Relaxed structures from a DFT study of F on S's site in free-standing monolayer GaS

They can include metastable forms and reference structures, such as a clean host or a free molecule. Learned potentials proposed many of the starting structures, and made any amorphous part.

A slab (FGa72S71, charge -1), relaxed in rev-vdW-DF2:
144
Lattice="21.6599 0 0 -10.83 18.7581 0 0 0 21" pbc="T T F"
S 0.023 2.081 8.136
S 18.049 2.056 8.125
S -1.777 5.2 8.146
S 5.438 5.221 8.147
S 3.614 8.346 8.139
S 7.238 8.348 8.143
S 5.408 11.466 8.132
S 9.036 11.474 8.143
S 3.58 14.576 8.139
S 7.199 14.582 8.127
S 10.831 14.606 8.146
S -9.01 17.727 8.099
S 1.775 17.707 8.147
S 5.378 17.7 8.133
S 8.972 17.707 8.069
S 3.598 2.116 8.208
S 7.221 2.091 8.159
S 10.831 2.083 8.153
S 14.438 2.076 8.153
S 1.823 5.197 8.207
S 9.048 5.217 8.151
S 12.658 5.21 8.16
S 16.271 5.196 8.169
S -3.601 8.313 8.192
S 0.002 8.326 8.168
S 10.853 8.343 8.157
S 14.459 8.332 8.177
S -5.418 11.456 8.187
S -1.819 11.453 8.169
S 1.788 11.453 8.157
S 12.646 11.47 8.167
S -7.232 14.599 8.182
S -3.629 14.588 8.168
S -0.027 14.581 8.159
S -5.428 17.729 8.168
S -1.828 17.716 8.164
Ga 9.031 3.131 9.243
Ga 12.645 3.12 9.245
Ga 16.277 3.094 9.241
Ga 3.634 6.266 9.242
Ga 7.241 6.264 9.236
Ga 10.856 6.256 9.246
Ga 1.803 9.366 9.25
Ga 5.421 9.386 9.226
Ga 9.043 9.393 9.236
Ga 3.599 12.496 9.234
Ga 7.217 12.51 9.224
Ga 10.836 12.531 9.24
Ga 1.783 15.624 9.239
Ga 5.393 15.622 9.222
Ga -9.041 15.69 9.247
Ga 9.005 15.663 9.204
Ga 3.591 18.746 9.234
Ga 7.204 18.74 9.225
Ga 10.8 18.715 9.247
Ga -0.017 18.756 9.246
Ga 3.578 0.009 9.255
Ga 7.2 0.009 9.258
Ga 1.752 3.103 9.313
Ga 5.422 3.144 9.258
Ga 19.864 3.104 9.301
Ga -3.562 6.208 9.275
Ga 0 6.236 9.276
Ga 14.475 6.238 9.259
Ga -5.395 9.367 9.278
Ga -1.798 9.366 9.268
Ga 12.656 9.385 9.257
Ga -7.22 12.52 9.272
Ga -3.615 12.505 9.267
Ga -0.016 12.496 9.252
Ga -5.429 15.646 9.263
Ga -1.826 15.63 9.255
Ga 3.531 0.048 11.717
Ga 7.183 0.013 11.718
Ga 21.36 0.325 11.697
Ga 9.043 3.133 11.703
Ga 12.649 3.117 11.704
Ga 16.289 3.082 11.702
Ga 5.457 3.158 11.714
Ga -3.495 6.112 11.737
Ga 0.007 6.193 11.738
Ga 14.489 6.232 11.718
Ga 3.679 6.324 11.692
Ga 7.258 6.274 11.695
Ga 10.865 6.259 11.705
Ga -5.382 9.348 11.738
Ga -1.798 9.353 11.727
Ga 1.801 9.361 11.711
Ga 5.436 9.408 11.685
Ga 9.05 9.401 11.695
Ga 12.661 9.389 11.717
Ga -7.232 12.545 11.731
Ga -3.62 12.507 11.727
Ga -0.019 12.494 11.712
Ga 3.595 12.493 11.693
Ga 7.217 12.515 11.681
Ga 10.838 12.544 11.699
Ga -1.834 15.631 11.715
Ga 1.777 15.621 11.699
Ga 5.383 15.608 11.681
Ga -5.448 15.659 11.721
Ga 8.995 15.659 11.664
Ga -9.098 15.79 11.711
Ga 3.575 18.743 11.693
Ga 7.155 18.712 11.701
Ga -0.027 18.755 11.705
Ga 20.108 2.655 11.756
Ga 1.915 3.248 11.795
S -9.191 17.91 12.749
S 18.031 2.011 12.808
S 3.682 2.122 12.827
S 7.247 2.101 12.806
S 10.836 2.083 12.796
S 14.437 2.064 12.785
S -1.704 4.986 12.766
S 5.464 5.25 12.797
S 9.056 5.223 12.79
S 12.661 5.204 12.796
S 16.283 5.166 12.802
S 1.914 5.338 12.823
S -3.574 8.263 12.801
S 0.004 8.313 12.809
S 10.847 8.346 12.794
S 14.456 8.323 12.812
S 3.651 8.389 12.798
S 7.244 8.363 12.779
S -5.422 11.462 12.811
S -1.816 11.452 12.811
S 1.793 11.454 12.792
S 5.419 11.478 12.783
S 9.031 11.486 12.779
S 12.629 11.479 12.805
S -3.639 14.598 12.81
S -0.025 14.583 12.798
S 3.579 14.571 12.784
S 7.196 14.582 12.766
S 10.804 14.633 12.773
S -7.278 14.657 12.789
S -5.466 17.745 12.8
S -1.835 17.719 12.8
S 1.769 17.703 12.792
S 5.347 17.673 12.786
S 8.94 17.678 12.795
F 0.553 2.687 12.931
